Relaxed structures from a DFT study of Al on Ga's site at the threading edge (a-type) dislocation in GaN (P63mc)

They can include metastable forms and reference structures, such as a clean host or a free molecule. Learned potentials proposed many of the starting structures, and made any amorphous part.

The defect in the dipole's cell (AlGa339N340, charge -2), relaxed in r2SCAN:
680
Lattice="27.1054 0 -0.0001 1.511 27.6512 -0.0001 0 0 10.3674" pbc="T T T"
Ga 19.521 1.542 0.001
Ga 16.193 1.603 0.002
Ga 22.857 1.595 0.002
Ga 12.824 1.765 0.004
Ga 26.246 1.753 0.004
Ga 2.555 1.938 0.004
Ga 9.428 1.948 0.005
Ga 5.996 2.126 0.002
Ga 17.884 4.287 0.001
Ga 21.161 4.276 0.001
Ga 14.596 4.381 0.001
Ga 24.462 4.352 0
Ga 0.708 4.511 -0.001
Ga 11.266 4.544 -0.001
Ga 4.12 4.738 0.006
Ga 7.868 4.755 0.007
Ga 19.523 7.013 0.001
Ga 22.718 7.037 0
Ga 16.337 7.074 0.001
Ga 25.907 7.148 0
Ga 13.17 7.208 0
Ga 1.943 7.355 0.001
Ga 10.044 7.401 0.002
Ga 17.976 9.811 0.002
Ga 21.073 9.779 0
Ga 14.913 9.945 0.004
Ga 24.162 9.857 0.002
Ga 27.191 10.049 0.004
Ga 11.898 10.131 0.006
Ga 3.01 10.378 0.001
Ga 8.969 10.416 0.003
Ga 16.499 12.698 0
Ga 13.504 12.899 0.004
Ga 1.44 13.062 0.002
Ga 10.528 13.124 0.006
Ga 4.449 13.268 0.005
Ga 7.514 13.287 0.007
Ga 15.082 15.669 0
Ga 12.082 15.864 0.007
Ga 2.891 15.976 0.005
Ga 9.047 16.015 0.009
Ga 5.967 16.056 0.008
Ga 16.738 18.418 0.002
Ga 25.321 18.481 0
Ga 13.701 18.604 0.007
Ga 1.268 18.684 0.006
Ga 10.622 18.747 0.01
Ga 4.376 18.796 0.008
Ga 7.506 18.816 0.009
Ga 12.331 21.449 0.005
Ga 2.66 21.491 0.004
Ga 9.114 21.545 0.006
Ga 5.894 21.561 0.006
Ga 21.035 23.676 0.004
Ga 17.532 23.876 0.007
Ga 24.544 23.899 0.007
Ga 14.142 24.074 0.004
Ga 27.95 24.1 0.004
Ga 4.199 24.247 0.004
Ga 10.806 24.23 0.005
Ga 7.506 24.289 0.005
Ga 19.349 26.475 0
Ga 22.718 26.479 0
Ga 15.945 26.652 0.005
Ga 26.139 26.66 0.005
Ga 2.443 26.845 0.005
Ga 12.554 26.839 0.005
Ga 5.835 26.998 0.004
Ga 9.176 26.996 0.004
N 17.976 9.813 1.947
N 21.076 9.778 1.945
N 24.169 9.859 1.945
N 27.211 10.052 1.946
N 3.036 10.376 1.93
N 8.943 10.417 1.932
N 5.989 10.65 1.909
N 19.524 12.56 1.931
N 22.571 12.585 1.93
N 16.5 12.7 1.94
N 25.582 12.774 1.936
N 13.506 12.912 1.948
N 1.437 13.066 1.94
N 10.531 13.133 1.945
N 4.439 13.292 1.936
N 7.526 13.313 1.938
N 21.032 15.301 1.906
N 18.042 15.427 1.916
N 24.024 15.475 1.915
N 15.077 15.682 1.943
N 26.978 15.783 1.937
N 12.083 15.878 1.948
N 2.889 15.99 1.943
N 9.055 16.03 1.948
N 5.971 16.068 1.947
N 19.567 18.128 1.86
N 22.479 18.136 1.856
N 16.682 18.438 1.936
N 25.37 18.502 1.931
N 13.673 18.622 1.948
N 1.293 18.697 1.944
N 18.598 21.115 1.899
N 23.488 21.181 1.89
N 15.462 21.307 1.937
N 26.609 21.35 1.936
N 19.521 1.525 1.967
N 16.193 1.584 1.969
N 22.857 1.573 1.968
N 12.818 1.746 1.969
N 26.253 1.732 1.968
N 2.563 1.918 1.971
N 9.421 1.931 1.972
N 5.996 2.096 1.979
N 17.882 4.274 1.964
N 21.163 4.261 1.963
N 24.471 4.335 1.965
N 14.588 4.369 1.966
N 0.73 4.498 1.968
N 11.244 4.535 1.97
N 4.169 4.712 1.977
N 7.819 4.73 1.978
N 19.524 7.007 1.956
N 22.732 7.029 1.956
N 16.324 7.071 1.958
N 25.953 7.144 1.958
N 13.122 7.209 1.961
N 2.092 7.361 1.957
N 9.893 7.412 1.96
N 5.211 7.798 1.958
N 6.78 7.808 1.959
N 14.905 9.95 1.951
N 11.877 10.142 1.951
N 4.388 18.803 1.951
N 7.509 18.822 1.953
N 10.616 18.758 1.952
N 2.699 21.492 1.952
N 9.106 21.545 1.957
N 12.294 21.456 1.954
N 5.905 21.559 1.957
N 21.033 23.63 1.981
N 17.503 23.87 1.97
N 24.58 23.905 1.968
N 14.12 24.069 1.964
N 27.976 24.092 1.962
N 4.209 24.234 1.964
N 10.799 24.22 1.965
N 7.507 24.279 1.965
N 19.349 26.452 1.972
N 22.717 26.455 1.972
N 15.936 26.634 1.969
N 26.151 26.643 1.967
N 2.452 26.824 1.967
N 12.548 26.822 1.968
N 5.835 26.979 1.97
N 9.177 26.978 1.971
Ga 21.038 17.126 2.546
Ga 17.852 0.656 2.594
Ga 21.192 0.657 2.594
Ga 14.474 0.818 2.596
Ga 24.586 0.821 2.596
Ga 0.889 1.005 2.598
Ga 11.085 1.006 2.598
Ga 4.309 1.178 2.596
Ga 7.68 1.179 2.596
Ga 16.22 3.429 2.596
Ga 19.521 3.37 2.595
Ga 22.829 3.416 2.595
Ga 12.884 3.585 2.597
Ga 26.184 3.566 2.597
Ga 2.482 3.756 2.602
Ga 9.5 3.772 2.602
Ga 5.995 3.972 2.602
Ga 17.91 6.118 2.596
Ga 21.134 6.104 2.595
Ga 14.689 6.213 2.596
Ga 24.371 6.176 2.595
Ga 0.526 6.335 2.595
Ga 11.451 6.376 2.596
Ga 3.816 6.535 2.598
Ga 8.176 6.555 2.6
Ga 19.52 8.85 2.595
Ga 16.404 8.915 2.598
Ga 22.648 8.871 2.595
Ga 25.754 8.984 2.598
Ga 13.325 9.055 2.6
Ga 1.698 9.189 2.601
Ga 10.292 9.246 2.603
Ga 4.609 9.555 2.597
Ga 7.378 9.571 2.597
Ga 21.057 11.616 2.589
Ga 17.981 11.653 2.593
Ga 24.127 11.699 2.591
Ga 14.947 11.799 2.596
Ga 27.147 11.9 2.594
Ga 11.947 11.997 2.598
Ga 3.004 12.2 2.597
Ga 8.973 12.24 2.6
Ga 5.987 12.408 2.599
Ga 19.512 14.391 2.581
Ga 22.571 14.417 2.578
Ga 16.502 14.543 2.589
Ga 25.574 14.617 2.586
Ga 13.526 14.766 2.596
Ga 1.433 14.903 2.594
Ga 10.529 14.969 2.599
Ga 4.444 15.099 2.6
Ga 7.506 15.119 2.601
Ga 18.07 17.258 2.586
Ga 23.989 17.317 2.582
Ga 15.131 17.534 2.595
Ga 26.929 17.627 2.593
Ga 12.112 17.719 2.598
Ga 2.86 17.815 2.598
Ga 5.951 17.891 2.6
Ga 9.05 17.855 2.6
Al 19.789 19.861 2.594
Ga 22.101 19.996 2.578
Ga 16.96 20.268 2.604
Ga 25.083 20.321 2.595
Ga 1.13 20.524 2.586
Ga 13.841 20.457 2.588
Ga 4.315 20.631 2.593
Ga 10.681 20.59 2.594
Ga 7.503 20.652 2.595
Ga 19.162 22.854 2.596
Ga 22.923 22.895 2.595
Ga 15.751 23.113 2.589
Ga 26.332 23.151 2.587
Ga 2.571 23.316 2.591
Ga 12.424 23.282 2.592
Ga 5.867 23.39 2.594
Ga 9.141 23.377 2.594
Ga 21.032 25.514 2.592
Ga 17.6 25.696 2.592
Ga 24.478 25.721 2.593
Ga 14.202 25.896 2.594
Ga 27.891 25.915 2.594
Ga 4.171 26.07 2.594
Ga 7.506 26.119 2.595
Ga 10.834 26.058 2.595
N 19.543 19.743 4.36
N 22.456 19.808 4.414
N 17.913 6.121 4.549
N 21.128 6.108 4.549
N 14.711 6.212 4.549
N 24.347 6.179 4.548
N 0.447 6.325 4.545
N 11.533 6.363 4.547
N 3.562 6.493 4.527
N 8.438 6.513 4.528
N 19.516 8.837 4.54
N 16.403 8.9 4.542
N 22.643 8.858 4.539
N 13.338 9.034 4.542
N 25.74 8.966 4.538
N 1.664 9.164 4.536
N 10.332 9.221 4.54
N 4.539 9.538 4.509
N 7.453 9.554 4.51
N 17.968 11.625 4.532
N 21.056 11.589 4.528
N 24.139 11.67 4.53
N 14.929 11.767 4.537
N 27.164 11.87 4.534
N 11.939 11.972 4.542
N 3.005 12.19 4.529
N 8.977 12.231 4.532
N 5.989 12.369 4.519
N 19.498 14.345 4.512
N 22.587 14.369 4.509
N 16.467 14.494 4.525
N 25.611 14.57 4.523
N 13.505 14.738 4.539
N 1.452 14.883 4.533
N 10.516 14.952 4.54
N 4.457 15.078 4.534
N 7.499 15.099 4.536
N 21.035 17.041 4.464
N 18.012 17.172 4.505
N 24.052 17.228 4.501
N 15.107 17.507 4.536
N 26.955 17.605 4.532
N 12.095 17.701 4.544
N 2.876 17.801 4.54
N 9.04 17.842 4.544
N 5.954 17.88 4.543
N 16.849 20.284 4.543
N 25.204 20.342 4.534
N 1.18 20.527 4.542
N 13.79 20.455 4.545
N 4.331 20.634 4.547
N 10.66 20.589 4.549
N 7.5 20.654 4.549
N 17.847 0.685 4.562
N 21.195 0.688 4.562
N 14.469 0.853 4.56
N 24.589 0.86 4.559
N 0.892 1.042 4.561
N 11.081 1.038 4.562
N 4.315 1.216 4.567
N 7.674 1.214 4.567
N 16.219 3.448 4.557
N 19.52 3.389 4.557
N 22.827 3.438 4.556
N 12.889 3.603 4.558
N 26.178 3.589 4.557
N 2.471 3.773 4.565
N 9.512 3.785 4.566
N 5.997 4.034 4.579
N 19.157 22.929 4.563
N 22.918 22.968 4.561
N 15.734 23.156 4.559
N 26.347 23.202 4.556
N 2.581 23.345 4.556
N 12.413 23.306 4.558
N 5.87 23.409 4.556
N 9.136 23.394 4.556
N 21.032 25.552 4.569
N 17.592 25.744 4.56
N 24.484 25.77 4.559
N 14.192 25.938 4.559
N 27.9 25.962 4.558
N 4.179 26.105 4.56
N 7.506 26.145 4.56
N 10.826 26.09 4.561
Ga 4.884 7.717 5.093
Ga 7.11 7.731 5.094
Ga 19.593 18.102 5.135
Ga 22.46 18.141 5.125
Ga 19.521 1.54 5.185
Ga 16.193 1.601 5.185
Ga 22.857 1.594 5.185
Ga 12.822 1.767 5.187
Ga 26.247 1.756 5.187
Ga 2.556 1.942 5.188
Ga 9.427 1.951 5.188
Ga 5.996 2.128 5.186
Ga 17.884 4.285 5.185
Ga 21.161 4.274 5.185
Ga 14.597 4.38 5.184
Ga 24.462 4.351 5.184
Ga 0.708 4.511 5.183
Ga 11.265 4.544 5.183
Ga 4.121 4.739 5.19
Ga 7.867 4.756 5.19
Ga 19.523 7.012 5.185
Ga 22.717 7.035 5.184
Ga 16.337 7.072 5.185
Ga 25.907 7.147 5.183
Ga 13.169 7.206 5.184
Ga 1.944 7.353 5.185
Ga 10.044 7.401 5.186
Ga 17.976 9.808 5.185
Ga 21.073 9.777 5.184
Ga 14.91 9.938 5.188
Ga 24.162 9.854 5.185
Ga 27.194 10.043 5.187
Ga 11.897 10.13 5.19
Ga 3.01 10.377 5.184
Ga 8.969 10.415 5.187
Ga 5.989 10.575 5.175
Ga 19.521 12.552 5.179
Ga 22.576 12.576 5.178
Ga 16.491 12.682 5.184
Ga 25.591 12.759 5.182
Ga 13.502 12.896 5.186
Ga 1.44 13.06 5.184
Ga 10.527 13.123 5.19
Ga 4.45 13.267 5.188
Ga 7.514 13.286 5.19
Ga 21.037 15.292 5.154
Ga 18.032 15.4 5.176
Ga 24.034 15.454 5.171
Ga 15.077 15.666 5.178
Ga 26.977 15.773 5.176
Ga 12.078 15.863 5.189
Ga 2.895 15.975 5.188
Ga 9.045 16.014 5.193
Ga 5.968 16.055 5.191
Ga 16.716 18.431 5.154
Ga 25.335 18.497 5.152
Ga 13.681 18.609 5.187
Ga 1.285 18.689 5.184
Ga 10.613 18.748 5.192
Ga 4.384 18.797 5.191
Ga 7.505 18.816 5.192
Ga 18.622 21.076 5.151
Ga 23.441 21.118 5.152
Ga 15.428 21.317 5.198
Ga 26.638 21.363 5.19
Ga 2.708 21.5 5.188
Ga 9.101 21.548 5.191
Ga 12.28 21.458 5.19
Ga 5.905 21.564 5.19
Ga 21.038 23.635 5.181
Ga 17.511 23.888 5.182
Ga 24.567 23.917 5.183
Ga 14.122 24.095 5.187
Ga 27.97 24.121 5.186
Ga 10.797 24.238 5.188
Ga 4.207 24.255 5.188
Ga 7.506 24.294 5.189
Ga 19.349 26.467 5.182
Ga 22.718 26.471 5.182
Ga 15.939 26.658 5.187
Ga 26.145 26.668 5.187
Ga 12.548 26.847 5.189
Ga 2.449 26.854 5.188
Ga 5.837 27.003 5.188
Ga 9.174 27.001 5.188
N 17.883 4.274 7.147
N 21.163 4.261 7.147
N 24.471 4.334 7.148
N 14.588 4.369 7.15
N 19.524 7.006 7.14
N 22.732 7.029 7.14
N 16.324 7.07 7.142
N 25.953 7.143 7.142
N 13.121 7.209 7.145
N 2.092 7.361 7.141
N 9.893 7.412 7.144
N 5.211 7.798 7.143
N 6.78 7.808 7.143
N 17.976 9.812 7.131
N 21.077 9.777 7.128
N 14.905 9.949 7.135
N 24.169 9.857 7.129
N 11.877 10.142 7.135
N 27.211 10.051 7.13
N 3.036 10.376 7.114
N 8.943 10.417 7.116
N 5.989 10.65 7.092
N 19.524 12.557 7.115
N 22.572 12.58 7.113
N 16.499 12.697 7.126
N 25.584 12.77 7.122
N 13.506 12.912 7.132
N 1.437 13.066 7.123
N 10.531 13.133 7.129
N 4.439 13.292 7.12
N 7.526 13.313 7.122
N 21.035 15.29 7.078
N 18.039 15.418 7.111
N 24.027 15.465 7.105
N 15.077 15.681 7.125
N 26.978 15.782 7.12
N 12.082 15.878 7.132
N 2.89 15.989 7.127
N 9.055 16.03 7.132
N 5.971 16.068 7.131
N 19.568 18.098 7.063
N 22.489 18.117 7.057
N 16.678 18.439 7.106
N 25.377 18.501 7.101
N 13.67 18.623 7.131
N 1.298 18.699 7.127
N 4.39 18.804 7.135
N 7.509 18.823 7.137
N 10.614 18.759 7.136
N 18.535 21.154 7.103
N 23.521 21.184 7.107
N 26.628 21.357 7.144
N 2.705 21.494 7.142
N 9.104 21.545 7.144
N 12.287 21.457 7.144
N 5.906 21.559 7.143
N 17.492 23.885 7.15
N 24.582 23.906 7.149
N 14.116 24.074 7.149
N 27.978 24.095 7.147
N 4.21 24.236 7.148
N 10.797 24.222 7.149
N 7.507 24.28 7.149
N 19.521 1.525 7.15
N 16.193 1.583 7.152
N 22.857 1.572 7.152
N 12.817 1.748 7.153
N 26.253 1.731 7.152
N 2.563 1.919 7.155
N 9.42 1.932 7.156
N 5.996 2.096 7.163
N 0.73 4.498 7.152
N 11.243 4.536 7.153
N 4.169 4.712 7.161
N 7.819 4.73 7.162
N 15.442 21.313 7.151
N 21.031 23.622 7.157
N 19.348 26.451 7.155
N 22.717 26.453 7.154
N 15.933 26.638 7.153
N 26.151 26.642 7.152
N 2.452 26.825 7.152
N 12.547 26.824 7.152
N 5.835 26.979 7.155
N 9.177 26.979 7.155
Ga 19.911 19.94 7.582
Ga 22.15 19.96 7.57
Ga 21.038 17.102 7.721
Ga 18.057 17.255 7.746
Ga 24.011 17.301 7.742
Ga 17.852 0.656 7.777
Ga 21.192 0.656 7.776
Ga 14.473 0.821 7.78
Ga 24.586 0.821 7.78
Ga 0.89 1.006 7.782
Ga 11.084 1.007 7.782
Ga 4.309 1.178 7.78
Ga 7.68 1.179 7.78
Ga 16.22 3.429 7.779
Ga 19.521 3.37 7.779
Ga 22.828 3.416 7.779
Ga 12.884 3.586 7.781
Ga 26.184 3.566 7.781
Ga 2.482 3.756 7.786
Ga 9.5 3.772 7.786
Ga 5.995 3.972 7.787
Ga 17.91 6.118 7.779
Ga 21.134 6.104 7.779
Ga 14.689 6.213 7.78
Ga 24.371 6.176 7.779
Ga 0.526 6.334 7.779
Ga 11.451 6.377 7.78
Ga 3.816 6.535 7.782
Ga 8.176 6.555 7.784
Ga 19.52 8.849 7.779
Ga 16.404 8.915 7.782
Ga 22.648 8.87 7.779
Ga 25.754 8.983 7.782
Ga 13.325 9.055 7.785
Ga 1.698 9.188 7.785
Ga 10.292 9.246 7.787
Ga 4.61 9.555 7.781
Ga 7.378 9.571 7.781
Ga 21.057 11.614 7.772
Ga 17.981 11.652 7.776
Ga 24.128 11.696 7.775
Ga 14.945 11.797 7.781
Ga 27.149 11.899 7.778
Ga 11.947 11.997 7.782
Ga 3.004 12.2 7.781
Ga 8.973 12.24 7.783
Ga 5.987 12.407 7.783
Ga 19.515 14.387 7.761
Ga 22.57 14.41 7.76
Ga 16.498 14.539 7.774
Ga 25.58 14.612 7.771
Ga 13.526 14.767 7.777
Ga 1.434 14.903 7.776
Ga 10.529 14.968 7.783
Ga 4.444 15.099 7.784
Ga 7.506 15.119 7.785
Ga 15.131 17.536 7.768
Ga 26.934 17.626 7.766
Ga 12.111 17.718 7.781
Ga 2.862 17.815 7.78
Ga 5.952 17.89 7.783
Ga 9.05 17.855 7.784
Ga 16.952 20.26 7.764
Ga 25.113 20.314 7.765
Ga 1.141 20.521 7.781
Ga 13.831 20.454 7.783
Ga 4.318 20.631 7.781
Ga 10.678 20.589 7.782
Ga 7.503 20.652 7.782
Ga 19.145 22.887 7.762
Ga 22.925 22.91 7.764
Ga 15.749 23.121 7.773
Ga 26.332 23.16 7.772
Ga 2.571 23.318 7.776
Ga 12.424 23.284 7.777
Ga 5.867 23.39 7.779
Ga 9.14 23.378 7.779
Ga 21.032 25.515 7.768
Ga 17.597 25.706 7.777
Ga 24.478 25.722 7.778
Ga 14.201 25.899 7.78
Ga 27.892 25.917 7.78
Ga 4.171 26.07 7.779
Ga 7.506 26.119 7.779
Ga 10.834 26.059 7.78
N 21.038 17.013 9.639
N 20.247 19.86 9.647
N 21.82 19.873 9.64
N 17.846 0.69 9.745
N 21.197 0.692 9.744
N 14.471 0.848 9.744
N 24.587 0.854 9.743
N 0.89 1.036 9.746
N 11.084 1.032 9.746
N 16.219 3.449 9.741
N 19.52 3.39 9.74
N 22.828 3.439 9.74
N 12.89 3.602 9.742
N 26.177 3.587 9.741
N 2.47 3.771 9.749
N 17.913 6.122 9.733
N 21.128 6.11 9.732
N 14.711 6.213 9.733
N 24.348 6.18 9.732
N 0.447 6.325 9.729
N 11.534 6.363 9.731
N 3.561 6.493 9.711
N 8.438 6.512 9.712
N 19.516 8.839 9.724
N 16.404 8.902 9.725
N 22.643 8.861 9.723
N 13.341 9.038 9.726
N 25.74 8.968 9.722
N 1.662 9.167 9.72
N 10.333 9.222 9.724
N 4.538 9.539 9.693
N 7.453 9.555 9.694
N 17.968 11.629 9.715
N 21.056 11.593 9.712
N 24.139 11.673 9.713
N 14.937 11.778 9.722
N 27.158 11.88 9.719
N 11.941 11.974 9.726
N 3.003 12.191 9.712
N 8.978 12.232 9.716
N 5.989 12.37 9.703
N 19.5 14.349 9.693
N 22.587 14.372 9.692
N 16.489 14.523 9.712
N 25.592 14.596 9.708
N 13.513 14.742 9.722
N 1.446 14.887 9.716
N 10.52 14.954 9.724
N 4.454 15.08 9.718
N 7.499 15.101 9.72
N 18.076 17.246 9.678
N 23.997 17.291 9.673
N 15.139 17.515 9.716
N 26.928 17.61 9.712
N 12.111 17.705 9.727
N 2.863 17.804 9.723
N 9.045 17.845 9.728
N 5.951 17.883 9.727
N 17.111 20.247 9.72
N 24.959 20.303 9.716
N 13.883 20.449 9.738
N 28.199 20.521 9.734
N 4.304 20.634 9.735
N 10.691 20.589 9.737
N 7.502 20.654 9.736
N 19.204 22.935 9.736
N 22.865 22.961 9.734
N 15.771 23.134 9.741
N 26.31 23.177 9.738
N 2.566 23.336 9.739
N 12.429 23.297 9.741
N 5.866 23.405 9.74
N 9.141 23.39 9.74
N 21.032 25.571 9.747
N 17.601 25.734 9.746
N 24.473 25.755 9.745
N 14.202 25.923 9.744
N 27.89 25.946 9.743
N 4.175 26.099 9.745
N 7.506 26.141 9.744
N 10.83 26.083 9.745
N 4.314 1.212 9.751
N 7.675 1.211 9.751
N 9.513 3.783 9.75
N 5.996 4.032 9.762
Ga 4.883 7.717 10.277
Ga 7.11 7.731 10.278
Ga 19.656 18.107 10.326
Ga 22.41 18.129 10.332
Ga 5.989 10.576 10.359
Ga 19.52 12.554 10.364
Ga 22.577 12.578 10.363
Ga 25.584 12.774 10.366
Ga 21.038 15.276 10.353
Ga 18.057 15.434 10.355
Ga 24.013 15.483 10.355
Ga 26.975 15.775 10.365
Ga 18.87 21.088 10.358
Ga 23.195 21.113 10.36
Ga 15.572 21.283 10.364
Ga 26.502 21.331 10.366
